Relaxed point defects in RaSrTa2O7 (Immm)

Each is one defect in a periodic cell, named by the atoms that it adds and removes. Nearby atoms may have rearranged, and its site needn't be the most stable one. Unless it was free, the lattice is the bulk crystal's, which may come from another functional.

Sr in place of one O atom (O55Ra8Sr9Ta16, charge +4), loosely relaxed in r2SCAN:
88
Lattice="7.9971 7.8783 0 7.9971 -7.8783 0 1.9993 -3.9391 -10.3533" pbc="T T T"
O 10.013 -6.322 -10.318
O 14.023 -5.931 -10.322
Sr 12.058 -3.96 -10.343
O 5.857 -2.01 -10.33
O 14.109 -1.991 -10.326
O 10.053 -1.679 -10.315
O 9.976 -3.976 -8.702
O 9.962 3.982 -8.659
Ta 10.043 -9.828 -8.614
O 8.017 -6.039 -8.515
O 6.068 -3.97 -8.479
O 7.991 -1.959 -8.539
O 14.041 -0.024 -8.485
O 8.009 1.924 -8.483
O 12.016 -5.847 -8.418
O 14.073 -3.946 -8.445
O 12.008 -2.066 -8.404
O 5.948 -0.024 -8.369
O 11.989 2.042 -8.42
Ta 5.945 -5.902 -8.337
Ta 10.038 -5.887 -8.319
O 3.969 -2.098 -8.299
Ta 9.956 -1.96 -8.283
Ta 13.936 -2.008 -8.279
O 16.106 -1.911 -8.31
Ta 9.964 1.958 -8.273
Ta 14.028 -5.94 -8.23
Ta 6.021 -1.977 -8.239
O 10.051 0.003 -8.097
O 10.069 -7.984 -7.967
Sr 7.913 -7.774 -6.711
O 6.123 -5.981 -6.451
O 9.933 -2.308 -6.455
O 9.849 -5.779 -6.441
O 6.063 -2.177 -6.397
O 14.152 -1.923 -6.41
O 6.063 2.117 -6.38
O 9.938 2.353 -6.445
Ra 4.116 -4.082 -5.729
Ra 11.994 -3.954 -5.741
Ra 7.993 -3.915 -5.464
Ra 7.91 3.837 -5.403
Ra 9.993 -0.007 -4.941
Ra 6.016 -0.034 -4.718
Ra 10.272 -7.739 -4.407
Ra 13.773 -0.092 -4.322
O 7.982 -6.328 -4.047
O 3.961 -1.955 -4.01
O 16.111 -1.627 -3.979
O 12.122 -5.939 -3.914
O 11.86 -1.938 -3.929
O 8.063 -1.636 -3.895
O 8.022 1.62 -3.868
O 11.918 1.836 -3.932
O 7.985 -3.972 -2.31
Ta 8.002 -5.934 -2.244
O 7.998 3.928 -2.207
Ta 4.014 -2.017 -2.147
Ta 8.015 -1.98 -2.081
Ta 11.952 -2.014 -2.078
Ta 4.056 1.985 -2.053
Ta 11.966 1.958 -2.078
Ta 8.02 5.902 -2.125
O 9.992 -5.983 -2.026
O 14.004 -1.934 -1.984
O 4.001 -0.026 -1.959
Ta 8.017 1.926 -2.033
O 6.022 -5.974 -1.95
O 4.014 -3.965 -1.91
O 6.005 -1.961 -1.91
O 2.016 -1.95 -1.915
O 12.013 -0.03 -1.875
O 12.024 -3.956 -1.824
O 9.992 -1.989 -1.799
O 6.018 1.917 -1.77
O 10.011 1.93 -1.799
O 8.003 -7.869 -1.669
O 8.006 -0.034 -1.564
O 8.063 -5.561 -0.059
Sr 5.914 -3.912 -0.119
Sr 2.08 -0.056 -0.078
Sr 10.119 -3.891 -0.02
O 3.975 -1.994 -0.027
Sr 13.916 -0.085 -0.049
Sr 5.944 -0.042 -0.005
Sr 9.997 3.949 -0.027
Sr 6.019 3.957 -0.025
O 8.015 5.685 -0.004

Sr in place of one O atom (O55Ra8Sr9Ta16, charge +3, atomic moments summing to 0.4 μB), loosely relaxed in r2SCAN:
88
Lattice="7.9971 7.8783 0 7.9971 -7.8783 0 1.9993 -3.9391 -10.3533" pbc="T T T"
O 10.19 -9.788 -10.343
O 9.998 -1.869 -10.337
O 13.974 -1.688 -10.33
O 9.925 1.856 -10.337
O 5.951 -3.914 -8.679
O 14.007 -3.944 -8.699
O 9.965 -3.948 -8.567
O 10.059 3.967 -8.557
O 10.164 -7.895 -8.471
O 11.987 -5.885 -8.548
O 8.005 -1.963 -8.491
O 11.988 -2.009 -8.486
O 15.985 -1.974 -8.495
O 11.995 1.965 -8.547
Ta 9.879 -9.867 -8.351
O 7.98 -5.886 -8.409
Ta 14.027 -5.886 -8.357
Ta 6.108 -1.997 -8.368
O 5.836 -0.019 -8.39
O 8.005 2.017 -8.388
Ta 5.962 -5.928 -8.275
Ta 9.956 -5.889 -8.336
Ta 10.043 -1.966 -8.252
Ta 13.938 -1.968 -8.286
Ta 10.025 1.955 -8.261
O 10.007 -0.006 -8.22
O 13.974 -0.005 -8.096
Sr 3.999 0.024 -6.735
O 10.131 -5.94 -6.453
O 13.977 -2.33 -6.456
O 5.709 -1.999 -6.535
O 2.301 -1.925 -6.524
O 5.846 1.996 -6.474
O 5.93 -5.575 -6.449
O 10.011 -2.248 -6.417
O 10.051 2.232 -6.419
Ra 8.002 -3.994 -5.672
Ra 7.985 3.868 -5.666
Ra 11.986 -3.964 -5.468
Ra 3.977 -3.936 -5.432
Ra 13.997 -0.029 -4.938
Ra 10.004 0.007 -4.836
Ra 9.806 -7.879 -4.359
Ra 6.197 -0.025 -4.375
O 8.084 -1.877 -3.967
O 15.942 -1.876 -3.96
O 11.991 -1.653 -3.955
O 4.034 1.597 -3.967
O 7.858 -6.054 -3.943
O 3.98 -1.616 -3.943
O 12.053 1.636 -3.905
O 8.063 1.842 -3.929
O 11.982 -3.95 -2.221
O 4.008 -3.949 -2.209
O 9.985 -5.994 -2.051
Ta 7.96 -5.912 -2.092
Ta 3.998 -1.984 -2.107
Ta 8.036 -2.008 -2.109
Ta 12.002 -1.959 -2.124
Ta 12.008 1.938 -2.076
Ta 3.997 1.954 -2.128
Ta 8.042 1.974 -2.065
Ta 7.959 5.873 -2.104
O 8 -3.958 -1.972
O 6.007 -1.93 -1.993
O 8 3.928 -1.963
O 13.984 -1.961 -1.92
O 1.987 -1.935 -1.908
O 10.007 -1.947 -1.851
O 5.998 1.919 -1.901
O 10.015 1.926 -1.869
O 8.002 -7.899 -1.827
O 6.005 -5.94 -1.756
O 7.981 -0.012 -1.845
O 4.006 -0.013 -1.686
O 11.997 -0.009 -1.638
Sr 5.976 -3.917 -0.071
Sr 10.009 -3.917 -0.108
Sr 6.034 -0.057 -0.068
Sr 1.975 -0.016 -0.065
Sr 6.024 3.934 -0.072
O 4.049 -2.215 -0.011
O 12.071 -2.203 -0.034
O 7.914 -2.05 -0.031
Sr 14.009 -0.082 -0.046
Sr 9.969 -0.01 -0.024
O 3.875 2.16 -0.034
Sr 9.988 3.948 -0.049

Sr in place of one Ta atom (O56Ra8Sr9Ta15, charge -3), loosely relaxed in r2SCAN:
88
Lattice="7.9971 7.8783 0 7.9971 -7.8783 0 1.9993 -3.9391 -10.3533" pbc="T T T"
Sr 4 -3.901 -10.338
Sr 15.994 -3.884 -10.332
Sr 8.006 -0.002 -10.332
Sr 11.987 -0.015 -10.342
Sr 8.044 -7.915 -10.229
Sr 11.951 -7.923 -10.233
O 9.995 3.718 -8.952
O 6.052 -3.954 -8.757
O 13.949 -3.952 -8.755
O 9.995 -3.891 -8.801
O 4.207 -2.015 -8.665
O 15.79 -2.006 -8.638
O 7.992 -5.849 -8.496
O 11.998 -5.828 -8.462
O 8.034 -1.995 -8.538
O 11.959 -1.997 -8.549
O 7.977 1.96 -8.518
O 12.01 1.964 -8.496
Ta 5.998 -5.883 -8.275
Ta 13.988 -5.883 -8.278
Ta 6.026 -1.986 -8.266
Ta 9.997 -1.991 -8.273
Ta 13.966 -1.984 -8.26
Ta 9.995 1.978 -8.281
Ta 9.995 -5.861 -8.2
O 9.994 -0.032 -8.151
O 6.025 0.006 -8.103
O 13.963 0.007 -8.107
O 10.01 -7.682 -7.974
Sr 10.002 -9.967 -7.92
O 6.005 -5.567 -6.442
O 13.979 -5.57 -6.443
O 9.99 -5.416 -6.383
O 6.026 -2.307 -6.426
O 10.004 -2.305 -6.429
O 13.948 -2.305 -6.42
O 9.988 2.288 -6.443
O 2.004 -2.482 -5.661
Ra 7.978 -3.942 -5.381
Ra 12.01 -3.944 -5.398
Ra 4.023 -3.921 -5.301
Ra 7.965 3.965 -5.314
Ra 6.024 0.026 -4.949
Ra 10.002 0.001 -4.906
Ra 13.975 0.034 -4.932
Ra 9.987 -7.923 -4.781
O 7.951 -6.261 -3.96
O 8.019 1.586 -3.956
O 4.153 -1.574 -3.873
O 7.983 -1.591 -3.922
O 12.01 -1.62 -3.915
O 15.829 -1.585 -3.882
O 4.053 1.621 -3.944
O 11.969 1.592 -3.925
O 8.01 -3.926 -2.405
O 8.007 3.929 -2.366
O 3.975 -3.939 -2.313
O 12.007 -3.94 -2.318
Ta 7.996 -5.908 -2.072
Ta 4.019 -1.963 -2.061
Ta 7.997 -1.981 -2.077
Ta 11.993 -1.969 -2.07
Ta 4.012 1.961 -2.09
Ta 8.001 1.952 -2.107
Ta 11.992 1.956 -2.073
Ta 7.985 5.914 -2.058
O 10.018 -5.96 -1.95
O 2.004 -1.919 -1.955
O 6.018 1.926 -1.96
O 5.974 -5.941 -1.919
O 9.998 -1.947 -1.913
O 9.986 1.92 -1.944
O 6.012 -1.98 -1.822
O 13.976 -1.965 -1.811
O 8.001 -7.885 -1.62
O 4.006 -0.001 -1.612
O 7.997 -0.007 -1.643
O 11.993 -0.01 -1.62
O 7.993 -5.517 -0.175
O 4.109 2.276 -0.078
O 7.993 2.271 -0.073
O 11.899 2.269 -0.068
O 8.017 5.472 -0.07
O 3.991 -2.277 -0.013
O 8.028 -2.251 -0.019
O 11.941 -2.284 -0.012
Sr 6.019 0.012 -0.013
Sr 9.978 -0.011 -0.013

Sr in place of one Ta atom (O56Ra8Sr9Ta15, charge -2, atomic moments summing to 0.8 μB), loosely relaxed in r2SCAN:
88
Lattice="7.9971 7.8783 0 7.9971 -7.8783 0 1.9993 -3.9391 -10.3533" pbc="T T T"
Sr 15.983 -3.903 -10.344
Sr 8 0 -10.334
Sr 11.99 -0.01 -10.332
Sr 8.033 -7.916 -10.238
Sr 11.966 -7.916 -10.241
O 10 3.728 -8.984
O 9.992 -3.886 -8.788
O 6.052 -3.959 -8.747
O 13.941 -3.958 -8.74
O 4.203 -2.016 -8.644
O 15.792 -2.018 -8.632
O 7.991 -5.853 -8.503
O 11.994 -5.845 -8.473
O 8.032 -1.988 -8.539
O 11.958 -1.992 -8.543
O 7.979 1.97 -8.495
O 12.012 1.972 -8.484
Ta 6.004 -5.893 -8.276
Ta 13.986 -5.894 -8.276
Ta 6.027 -1.992 -8.256
Ta 9.995 -1.98 -8.271
Ta 13.966 -1.99 -8.254
Ta 9.998 1.999 -8.284
Ta 9.993 -5.863 -8.215
O 6.026 -0.001 -8.114
O 9.997 -0.01 -8.127
O 13.965 0.001 -8.118
Sr 10 -9.966 -7.963
O 9.993 -7.686 -7.944
O 9.996 2.413 -6.451
O 6.028 -5.59 -6.434
O 13.963 -5.591 -6.432
O 9.988 -5.417 -6.39
O 6.021 -2.327 -6.415
O 9.999 -2.29 -6.429
O 13.959 -2.319 -6.412
O 2.005 -2.43 -5.646
Ra 8.01 -3.916 -5.382
Ra 11.979 -3.918 -5.412
Ra 4.105 -4.011 -5.272
Ra 7.887 3.876 -5.279
Ra 5.995 -0.013 -4.914
Ra 10 0.02 -4.924
Ra 14.011 -0.008 -4.897
Ra 9.989 -7.732 -4.781
O 7.962 -6.236 -3.955
O 4.048 1.648 -3.951
O 8 1.568 -3.95
O 4.04 -1.611 -3.917
O 8.001 -1.59 -3.922
O 11.991 -1.616 -3.922
O 15.957 -1.617 -3.923
O 11.994 1.576 -3.924
O 8.004 -3.926 -2.38
O 7.997 3.921 -2.374
O 3.987 -3.949 -2.321
O 12.002 -3.937 -2.308
Ta 7.988 -5.902 -2.058
Ta 4.006 -1.968 -2.077
Ta 7.999 -1.976 -2.078
Ta 11.99 -1.966 -2.079
Ta 8.001 1.947 -2.096
Ta 11.987 1.949 -2.065
Ta 4.014 1.969 -2.085
Ta 8 5.908 -2.069
O 10.016 -5.968 -1.96
O 6.015 1.93 -1.957
O 5.977 -5.941 -1.908
O 6.001 -1.971 -1.873
O 13.986 -1.959 -1.87
O 2.004 -1.936 -1.914
O 9.997 -1.948 -1.902
O 9.986 1.916 -1.948
O 7.993 -7.89 -1.645
O 4.013 -0.006 -1.648
O 7.992 -0.007 -1.632
O 11.991 -0.013 -1.619
O 8.007 -5.533 -0.148
O 4.096 2.256 -0.076
O 7.993 2.278 -0.069
O 11.901 2.259 -0.065
O 8.007 5.479 -0.075
O 3.995 -2.274 -0.024
O 8.013 -2.254 -0.017
O 11.964 -2.275 -0.012
Sr 2.015 0.041 -0.002
Sr 6.011 0.009 -0.015
Sr 9.978 -0.013 -0.009

Ta in place of one O atom (O55Ra8Sr8Ta17, charge +1), loosely relaxed in r2SCAN:
88
Lattice="7.9971 7.8783 0 7.9971 -7.8783 0 1.9993 -3.9391 -10.3533" pbc="T T T"
Sr 8.007 -7.889 -10.344
O 10.056 -6.159 -10.323
O 13.937 -6.184 -10.317
O 13.989 -1.693 -10.346
O 5.879 -3.948 -8.735
O 10.01 -3.934 -8.71
O 13.976 -3.942 -8.73
O 10.108 3.927 -8.699
O 7.959 -5.83 -8.502
O 11.994 -1.976 -8.479
O 8.008 -1.937 -8.504
O 15.98 -1.944 -8.499
O 11.992 1.93 -8.506
O 8.024 2.03 -8.497
Ta 9.98 -9.925 -8.347
O 11.989 -6.037 -8.281
Ta 5.958 -5.937 -8.268
Ta 14.063 -5.868 -8.253
Ta 6.019 -2.06 -8.338
Ta 10.006 -1.98 -8.26
Ta 13.992 -1.988 -8.27
Ta 10.027 1.945 -8.262
Ta 9.917 -5.864 -8.241
O 9.915 -7.861 -8.079
O 9.99 -0.001 -8.123
O 14 -0.002 -8.087
O 6.033 0.004 -8.047
Ta 11.969 -8.07 -7.669
O 2.24 -2.163 -6.481
O 5.809 -2.229 -6.479
O 5.966 -5.561 -6.444
O 9.911 -5.553 -6.405
O 14.073 -5.536 -6.419
O 9.978 -2.298 -6.424
O 14.014 -2.334 -6.439
O 10.011 2.286 -6.429
Ra 11.994 -3.951 -5.48
Ra 7.953 -3.912 -5.479
Ra 8.039 3.951 -5.468
Ra 3.993 -3.952 -5.381
Ra 13.997 -0.02 -4.974
Ra 9.994 -0.013 -4.877
Ra 6.015 0.024 -4.774
Ra 10.01 -7.854 -4.695
O 7.899 -6.193 -3.963
O 4.034 -1.669 -3.897
O 7.979 -1.683 -3.923
O 15.95 -1.684 -3.933
O 12.028 -1.65 -3.925
O 12.026 1.6 -3.896
O 4.05 1.68 -3.945
O 8.039 1.683 -3.916
O 3.982 -3.961 -2.23
O 8.035 -3.949 -2.175
O 11.956 -3.946 -2.187
O 8.019 3.93 -2.197
Ta 7.969 -5.942 -2.132
Ta 4.006 -1.994 -2.077
Ta 7.989 -1.955 -2.085
Ta 12.012 -1.95 -2.094
Ta 4.022 1.936 -2.115
Ta 12 1.94 -2.064
Ta 8.015 1.956 -2.073
Ta 7.983 5.892 -2.094
O 9.991 -6.011 -2.006
O 1.994 -1.927 -1.916
O 10 -1.893 -1.933
O 10.006 1.897 -1.864
O 5.997 1.951 -1.863
O 6.006 -5.917 -1.819
O 6.008 -1.979 -1.842
O 13.986 -1.983 -1.844
O 7.964 -7.889 -1.686
O 4.028 -0.011 -1.656
O 7.966 -0.007 -1.648
O 12.028 -0.015 -1.603
Sr 9.997 -3.964 -0.376
Sr 1.986 -0.064 -0.109
O 8.102 -5.7 -0.006
O 3.984 -2.253 -0.001
Sr 6 -0.014 -0.011
Sr 9.99 -0.036 -0.009
Sr 14.011 -0.024 -0.002
O 3.899 2.202 -0.007
O 8.002 2.228 -0.002
Sr 5.999 3.932 0.001
Sr 9.988 3.914 -0.014
O 8.001 5.66 -0.007

Ta in place of one O atom (O55Ra8Sr8Ta17, charge +3), loosely relaxed in r2SCAN:
88
Lattice="7.9971 7.8783 0 7.9971 -7.8783 0 1.9993 -3.9391 -10.3533" pbc="T T T"
O 10.129 -9.618 -10.335
O 13.928 -6.157 -10.311
O 5.977 -6.144 -10.338
O 10.068 -6.111 -10.315
O 9.964 -1.776 -10.337
O 5.888 -1.691 -10.342
O 14.017 -1.719 -10.327
O 10.006 1.79 -10.343
O 13.839 -3.975 -8.684
O 5.875 -3.917 -8.683
O 10.158 -3.973 -8.636
O 10.117 3.957 -8.626
Ta 9.895 -9.901 -8.463
O 7.975 -5.767 -8.47
Ta 6.1 -2.025 -8.469
O 11.995 -1.893 -8.481
O 11.991 1.913 -8.474
O 8.015 2.097 -8.468
O 8.025 -2.073 -8.417
O 15.967 -2.065 -8.433
Ta 5.958 -5.949 -8.262
Ta 13.947 -2.011 -8.268
O 11.993 -6.53 -8.243
Ta 9.912 -5.934 -8.228
Ta 14.074 -5.932 -8.242
Ta 10.05 -2.003 -8.249
O 9.926 -0.009 -8.172
Ta 10.028 1.93 -8.247
O 9.763 -7.873 -8.07
O 14.062 -0.005 -8.107
O 6.218 0.002 -8.036
Ta 4 -0.571 -7.437
O 5.317 -1.933 -6.66
O 2.678 -1.902 -6.645
O 5.957 -5.557 -6.438
O 9.967 -5.586 -6.393
O 14.009 -5.552 -6.412
O 10.005 -2.266 -6.411
O 13.995 -2.322 -6.435
O 10.012 2.266 -6.413
Ra 7.973 -3.935 -5.593
Ra 11.984 -3.929 -5.467
Ra 8.018 3.925 -5.538
Ra 3.981 -3.99 -5.378
Ra 13.993 -0.018 -4.971
Ra 9.997 -0.011 -4.836
Ra 9.946 -7.819 -4.677
Ra 6.083 0.08 -4.742
O 7.905 -6.137 -3.985
O 7.948 -1.743 -3.961
O 15.964 -1.709 -3.95
O 4.037 1.662 -3.959
O 12.036 -1.65 -3.931
O 4.04 -1.628 -3.91
O 12.036 1.617 -3.886
O 8.036 1.753 -3.92
Ta 7.967 -5.926 -2.162
O 3.984 -3.941 -2.196
O 11.949 -3.946 -2.181
O 8.04 -3.949 -2.126
Ta 4.007 -1.966 -2.094
Ta 7.99 -1.965 -2.119
Ta 12.008 -1.95 -2.11
Ta 4.013 1.945 -2.144
Ta 12.007 1.949 -2.061
Ta 8.014 1.973 -2.07
O 8.017 3.948 -2.115
Ta 7.984 5.911 -2.108
O 9.989 -6.009 -1.996
O 9.994 -1.896 -1.958
O 1.996 -1.903 -1.928
O 5.986 1.965 -1.872
O 6.018 -5.901 -1.803
O 6.009 -1.974 -1.838
O 13.987 -1.981 -1.846
O 10.005 1.918 -1.848
O 7.959 -7.865 -1.702
O 7.967 -0.005 -1.727
O 4.035 0.014 -1.634
O 12.021 -0.01 -1.628
Sr 9.996 -3.904 -0.317
Sr 1.982 -0.108 -0.103
Sr 9.98 -0.026 -0.064
Sr 5.958 -3.907 -0.021
Sr 6.069 -0.055 -0.028
Sr 13.958 -0.067 -0.02
Sr 9.988 3.928 -0.045
Sr 6.051 3.969 -0.028

Ta in place of one O atom (O55Ra8Sr8Ta17, charge +5), loosely relaxed in r2SCAN:
88
Lattice="7.9971 7.8783 0 7.9971 -7.8783 0 1.9993 -3.9391 -10.3533" pbc="T T T"
O 10.061 -9.644 -10.302
O 5.956 -6.097 -10.316
O 10.087 -6.068 -10.337
O 13.904 -6.095 -10.325
O 9.881 -1.808 -10.298
O 14.098 -1.768 -10.287
O 5.955 -1.734 -10.309
O 10.032 1.819 -10.316
O 10.193 -3.972 -8.617
O 13.807 -3.966 -8.645
O 5.806 -3.909 -8.614
O 10.192 3.968 -8.566
Ta 9.827 -9.946 -8.46
O 7.99 -5.824 -8.513
Ta 6.171 -2.07 -8.464
O 11.994 -1.843 -8.506
O 8.006 2.058 -8.51
O 11.993 1.84 -8.414
Ta 5.959 -5.981 -8.257
Ta 9.909 -5.859 -8.264
Ta 14.083 -5.852 -8.273
O 8.008 -2.156 -8.3
O 15.987 -2.135 -8.315
Ta 13.915 -1.98 -8.257
O 10.112 -7.9 -8.249
O 12.001 -6.333 -8.165
Ta 10.078 -1.981 -8.245
O 5.905 -0.02 -8.211
Ta 10.029 1.894 -8.247
O 9.87 -0.026 -8.135
O 14.11 -0.019 -8.087
Ta 4.007 -0.39 -7.42
O 2.728 -1.775 -6.716
O 5.27 -1.796 -6.725
O 9.9 -5.695 -6.411
O 6.003 -5.557 -6.444
O 10.033 -2.289 -6.42
O 13.969 -2.322 -6.434
O 6.094 2.217 -6.415
O 9.976 2.275 -6.426
Ra 3.989 -3.997 -5.481
Ra 8.001 -3.956 -5.544
Ra 11.994 -3.992 -5.533
Ra 7.991 3.912 -5.507
Ra 10.004 -0.024 -4.857
Ra 13.972 -0.016 -4.944
Ra 9.944 -7.839 -4.567
Ra 6.074 0.101 -4.583
O 11.988 -6.186 -3.957
O 7.923 -6.145 -3.97
O 7.951 -1.749 -3.973
O 12.036 -1.7 -3.965
O 4.034 -1.706 -3.931
O 15.949 -1.725 -3.945
O 11.999 1.675 -3.9
O 8.079 1.771 -3.898
Ta 7.964 -5.928 -2.156
O 8.019 -3.952 -2.097
O 3.991 -3.942 -2.097
O 11.97 -3.949 -2.116
Ta 4.002 -1.972 -2.111
Ta 8.003 -1.97 -2.134
Ta 12 -1.957 -2.146
Ta 12.001 1.946 -2.076
Ta 4.004 1.953 -2.148
Ta 8.023 1.973 -2.059
Ta 7.976 5.914 -2.109
O 9.996 -1.914 -1.987
O 8.002 3.95 -2.047
O 9.986 -5.99 -1.921
O 6.006 -1.957 -1.854
O 1.992 -1.909 -1.946
O 5.983 1.939 -1.911
O 6.013 -5.92 -1.835
O 13.985 -1.964 -1.843
O 10.006 1.937 -1.775
O 7.969 -7.87 -1.701
O 4.023 0.006 -1.677
O 7.977 -0.004 -1.749
O 12.008 -0.009 -1.682
Sr 9.996 -3.879 -0.299
Sr 5.952 -3.886 -0.108
Sr 1.987 -0.136 -0.108
Sr 6.072 -0.061 -0.09
Sr 9.992 -0.059 -0.091
Sr 13.932 -0.065 -0.076
Sr 10.001 3.944 -0.092
Sr 6.042 3.995 -0.108

Ta in place of one O atom (O55Ra8Sr8Ta17, charge +7), loosely relaxed in r2SCAN:
88
Lattice="7.9971 7.8783 0 7.9971 -7.8783 0 1.9993 -3.9391 -10.3533" pbc="T T T"
O 10.089 -9.587 -10.317
O 10.017 -6.259 -10.298
O 5.972 -5.792 -10.302
O 14.021 -5.796 -10.275
O 10.029 -1.624 -10.313
Sr 7.95 -0.053 -10.277
O 10.048 1.717 -10.261
O 5.895 -2.189 -10.238
O 9.902 -3.996 -8.708
O 14.062 -0.075 -8.747
Ta 10.059 -9.86 -8.519
O 11.932 -2.113 -8.464
O 7.973 -2.006 -8.472
O 6.006 -0.056 -8.46
O 9.892 3.993 -8.465
O 8.05 -6.326 -8.426
O 11.995 -5.979 -8.405
Ta 5.89 -5.947 -8.376
Ta 13.806 -2.087 -8.434
O 16.012 -1.825 -8.396
O 8.018 1.945 -8.435
Ta 10.029 -5.871 -8.27
Ta 9.909 -1.98 -8.259
O 11.974 2.017 -8.286
Ta 13.994 -5.996 -8.209
O 14.055 -3.957 -8.248
O 3.949 -2.042 -8.246
Ta 6.024 -1.984 -8.185
O 6.128 -4.066 -8.134
Ta 9.914 1.92 -8.062
O 9.997 0 -8.033
O 9.791 -8.043 -7.738
Ta 7.698 -8.06 -7.164
O 6.434 -6.601 -6.562
O 14.157 -1.537 -6.63
O 9.976 -5.58 -6.432
O 9.969 -2.305 -6.443
O 6.062 2.037 -6.366
O 6.004 -2.082 -6.344
O 9.911 2.313 -6.28
Ra 12.027 -3.919 -5.76
Ra 4.109 -4.018 -5.703
O 8.275 -8.688 -5.56
Ra 7.979 -3.913 -5.542
Ra 7.861 3.844 -5.44
Ra 10.057 -0.068 -4.803
Ra 10.328 -7.565 -4.59
Ra 6.036 -0.014 -4.615
Ra 13.937 -0.081 -4.244
O 8.031 -6.139 -3.995
O 3.892 -1.977 -4.014
O 12.043 1.873 -3.975
O 12.181 -5.78 -3.857
O 12.004 -2.018 -3.894
O 8.063 -1.691 -3.897
O 8.015 1.683 -3.872
O 8.024 3.991 -2.274
Ta 8.033 -5.886 -2.211
Ta 3.994 -1.996 -2.189
O 7.965 -3.954 -2.142
Ta 8.003 -1.965 -2.082
Ta 11.958 -2.024 -2.057
Ta 11.986 1.955 -2.137
O 3.99 -0.017 -2.011
O 12.016 -0.036 -1.953
Ta 4.065 2.007 -2.033
Ta 8.015 1.95 -2.045
O 6.033 -5.981 -1.878
O 10.005 -5.95 -1.922
O 1.98 -1.958 -1.899
O 14.053 -1.967 -1.901
O 5.975 -1.947 -1.932
O 8.011 -7.932 -1.803
O 3.994 -3.956 -1.835
O 10.002 -1.987 -1.84
O 10.018 1.929 -1.848
O 6.022 1.934 -1.738
Ta 8.011 5.856 -1.734
O 12.026 -3.953 -1.634
O 7.991 -0.012 -1.604
Sr 5.985 -3.92 -0.235
Sr 9.996 -0.087 -0.057
Sr 2.103 0.02 -0.095
Sr 10.037 3.857 -0.058
Sr 10.073 -3.898 -0.045
Sr 5.933 -0.026 -0.032
Sr 13.858 -0.047 -0.011
O 12.029 1.795 -0.008

Ta in place of one O atom (O55Ra8Sr8Ta17, charge +4, atomic moments summing to 0.8 μB), relaxed in r2SCAN:
88
Lattice="7.9971 7.8783 0 7.9971 -7.8783 0 1.9993 -3.9391 -10.3533" pbc="T T T"
O 10.123 -9.624 -10.315
O 5.98 -6.135 -10.329
O 10.072 -6.091 -10.322
O 13.925 -6.14 -10.314
O 9.947 -1.789 -10.322
O 5.898 -1.691 -10.321
O 14.033 -1.727 -10.313
O 10.002 1.805 -10.332
O 13.822 -3.972 -8.681
O 5.863 -3.914 -8.668
O 10.178 -3.972 -8.631
O 10.133 3.961 -8.605
Ta 9.856 -9.922 -8.461
O 7.985 -5.792 -8.475
Ta 6.138 -2.046 -8.468
O 11.994 -1.87 -8.475
O 11.991 1.887 -8.464
O 8.007 2.079 -8.472
O 8.017 -2.11 -8.389
O 15.974 -2.098 -8.409
Ta 5.958 -5.968 -8.261
Ta 14.075 -5.898 -8.252
Ta 13.928 -2.002 -8.267
O 11.995 -6.47 -8.219
Ta 9.914 -5.902 -8.241
Ta 10.065 -1.997 -8.248
O 9.9 -0.018 -8.163
Ta 10.029 1.91 -8.247
O 9.894 -7.886 -8.12
O 6.097 -0.008 -8.07
O 14.084 -0.014 -8.094
Ta 4.003 -0.509 -7.418
O 2.694 -1.866 -6.674
O 5.295 -1.9 -6.69
O 5.964 -5.559 -6.444
O 9.952 -5.61 -6.398
O 14.029 -5.572 -6.413
O 10.008 -2.275 -6.416
O 13.992 -2.327 -6.44
O 10.006 2.264 -6.419
Ra 7.976 -3.947 -5.574
Ra 11.989 -3.944 -5.476
Ra 8.01 3.917 -5.525
Ra 3.985 -3.991 -5.399
Ra 13.993 -0.021 -4.964
Ra 9.994 -0.015 -4.838
Ra 6.086 0.088 -4.691
Ra 9.941 -7.819 -4.639
O 7.906 -6.136 -3.976
O 7.95 -1.749 -3.968
O 4.027 1.671 -3.954
O 12.035 -1.662 -3.943
O 15.964 -1.716 -3.949
O 4.035 -1.64 -3.915
O 12.032 1.629 -3.888
O 8.045 1.764 -3.912
Ta 7.965 -5.925 -2.159
O 3.988 -3.939 -2.173
O 11.955 -3.946 -2.163
O 8.031 -3.949 -2.11
Ta 4.005 -1.965 -2.1
Ta 7.993 -1.966 -2.13
Ta 12.005 -1.951 -2.123
Ta 4.01 1.948 -2.142
Ta 12.007 1.949 -2.066
Ta 8.017 1.974 -2.067
O 8.013 3.95 -2.086
Ta 7.983 5.915 -2.111
O 9.988 -6.001 -1.976
O 9.995 -1.901 -1.969
O 13.986 -1.976 -1.853
O 1.995 -1.905 -1.926
O 5.984 1.959 -1.874
O 6.018 -5.908 -1.8
O 6.008 -1.966 -1.849
O 10.006 1.924 -1.831
O 7.963 -7.866 -1.703
O 7.97 -0.004 -1.74
O 4.031 0.014 -1.639
O 12.017 -0.009 -1.644
Sr 9.995 -3.889 -0.313
Sr 5.96 -3.897 -0.062
Sr 1.98 -0.11 -0.103
Sr 6.075 -0.067 -0.056
Sr 9.982 -0.037 -0.085
Sr 9.991 3.935 -0.077
Sr 6.048 3.98 -0.068
Sr 13.949 -0.079 -0.047
